Relaxed point defects in AlInCd4Se18Mg12Tl2 (P1)

Each is one defect in a periodic cell, named by the atoms that it adds and removes. Nearby atoms may have rearranged, and its site needn't be the most stable one. Unless it was free, the lattice is the bulk crystal's, which may come from another functional.

One Cd vacancy (Al4Cd15In4Mg48Se72Tl8), relaxed in r2SCAN:
151
Lattice="-7.2641 -8.386 -0.0023 -21.7923 -8.3859 -0.0083 0.0155 0.0032 -34.0986" pbc="T T T"
Cd -16.285 -10.554 -33.129
Cd -1.928 -2.04 -33.13
In -19.811 -12.569 -32.899
In -5.286 -4.099 -32.898
Cd -23.613 -14.63 -32.758
Cd -9.208 -6.369 -32.774
Al -12.699 -8.398 -32.567
Se -24.729 -12.507 -31.583
Se -21.173 -10.37 -31.614
Se -13.88 -10.359 -31.62
Se -17.622 -8.434 -31.594
Se -10.444 -8.449 -31.598
Se -13.825 -6.385 -31.617
Se -6.603 -6.354 -31.591
Se -10.186 -4.155 -31.593
Al -19.942 -8.381 -31.206
Mg -21.279 -10.58 -29.052
Mg -13.906 -10.453 -29.051
Mg -10.277 -4.184 -29.051
Mg -24.808 -12.57 -29.043
Mg -17.391 -8.393 -29.039
Mg -10.314 -8.394 -29.041
Mg -13.895 -6.311 -29.045
Mg -6.74 -6.18 -29.023
Se -19.963 -8.383 -28.475
Se -19.965 -12.587 -28.22
Se -12.711 -8.385 -28.155
Se -5.438 -4.166 -28.203
Se -23.575 -14.649 -28.15
Se -16.309 -10.508 -28.127
Se -9.118 -6.298 -28.137
Se -1.846 -2.085 -28.11
Mg -23.594 -14.656 -25.578
Cd -19.953 -12.605 -25.576
Mg -16.331 -10.497 -25.561
Cd -19.961 -8.383 -25.596
Mg -9.107 -6.291 -25.565
Cd -5.425 -4.156 -25.56
Cd -12.702 -8.384 -25.519
Mg -1.838 -2.09 -25.545
Se -21.23 -10.476 -24.679
Se -17.498 -8.381 -24.71
Se -6.707 -6.29 -24.681
Se -24.754 -12.58 -24.644
Se -13.981 -10.48 -24.583
Se -10.226 -8.381 -24.621
Se -13.982 -6.282 -24.594
Se -10.228 -4.192 -24.64
Mg -24.808 -12.578 -22.06
Mg -21.18 -10.476 -22.082
Mg -17.549 -8.382 -22.101
Mg -6.655 -6.292 -22.083
Mg -10.28 -4.192 -22.056
Mg -13.922 -10.481 -22.012
Mg -10.277 -8.382 -22.042
Mg -13.923 -6.285 -22.022
Se -19.965 -8.382 -21.252
Se -19.968 -12.566 -21.229
Se -23.594 -10.483 -21.22
Se -16.355 -10.47 -21.215
Se -12.698 -8.381 -21.206
Se -16.352 -6.297 -21.214
Se -9.065 -6.283 -21.212
Se -5.44 -4.204 -21.224
Mg -19.97 -8.384 -18.664
Mg -19.972 -12.573 -18.648
Mg -16.346 -10.477 -18.638
Mg -12.706 -8.383 -18.632
Mg -16.346 -6.291 -18.636
Mg -9.071 -6.287 -18.635
Mg -5.444 -4.197 -18.644
Mg -1.807 -2.095 -18.634
Se -24.817 -12.575 -17.713
Se -21.177 -10.475 -17.714
Se -13.92 -10.485 -17.713
Se -17.559 -8.385 -17.703
Se -10.284 -8.385 -17.703
Se -13.921 -6.284 -17.709
Se -6.65 -6.293 -17.705
Se -10.289 -4.192 -17.707
Tl -26.03 -14.674 -15.341
Tl -22.395 -12.576 -15.326
Tl -18.764 -10.481 -15.339
Tl -15.131 -8.386 -15.322
Tl -7.864 -8.386 -15.326
Tl -11.499 -6.286 -15.332
Tl -7.867 -4.191 -15.321
Tl -4.233 -2.097 -15.331
Se -19.981 -12.58 -13.02
Se -23.602 -10.484 -12.999
Se -16.338 -10.484 -12.996
Se -19.982 -8.382 -13.024
Se -12.719 -8.382 -13.015
Se -16.334 -6.287 -13.005
Se -9.07 -6.286 -13.001
Se -5.453 -4.196 -13.015
Mg -24.825 -12.582 -12.053
Mg -17.561 -8.382 -12.059
Mg -10.293 -8.381 -12.056
Mg -21.177 -10.481 -12.039
Mg -13.914 -10.484 -12.036
Mg -13.918 -6.285 -12.024
Mg -6.654 -6.289 -12.021
Mg -10.297 -4.196 -12.046
Se -24.889 -12.591 -9.5
Se -21.122 -10.48 -9.479
Se -13.862 -10.488 -9.476
Se -17.628 -8.377 -9.509
Se -10.351 -8.375 -9.505
Se -13.873 -6.28 -9.458
Se -6.607 -6.292 -9.456
Se -10.362 -4.205 -9.492
Cd -23.602 -10.483 -8.581
Cd -16.345 -10.479 -8.579
Mg -12.723 -8.385 -8.555
Mg -19.993 -12.57 -8.518
Mg -19.989 -8.387 -8.517
Cd -16.344 -6.297 -8.52
Cd -9.073 -6.29 -8.511
Mg -5.464 -4.197 -8.52
Se -19.978 -8.389 -5.957
Se -12.714 -8.387 -5.988
Se -19.991 -12.558 -5.942
Se -16.344 -10.475 -5.947
Se -16.352 -6.303 -5.882
Se -9.088 -6.292 -5.873
Se -5.461 -4.197 -5.946
Se -1.816 -2.098 -5.94
Mg -24.825 -12.568 -5.115
Mg -13.93 -10.472 -5.101
Mg -10.307 -8.409 -5.095
Mg -13.911 -6.295 -5.089
Mg -10.297 -4.169 -5.102
Mg -21.21 -10.463 -5.017
Mg -17.567 -8.41 -5.034
Mg -6.656 -6.298 -5.009
Se -24.744 -12.52 -2.521
Se -14.026 -10.42 -2.519
Se -21.324 -10.32 -2.468
Se -17.551 -8.512 -2.47
Se -10.269 -8.514 -2.507
Se -6.556 -6.472 -2.476
Se -13.844 -6.343 -2.522
Se -10.201 -4.081 -2.509
Al -23.561 -10.497 -1.651
Cd -20.07 -12.447 -1.585
Al -16.314 -10.422 -1.645
Cd -5.544 -4.239 -1.587
In -16.276 -6.411 -1.383
In -8.919 -6.34 -1.391
Cd -12.702 -8.413 -1.09
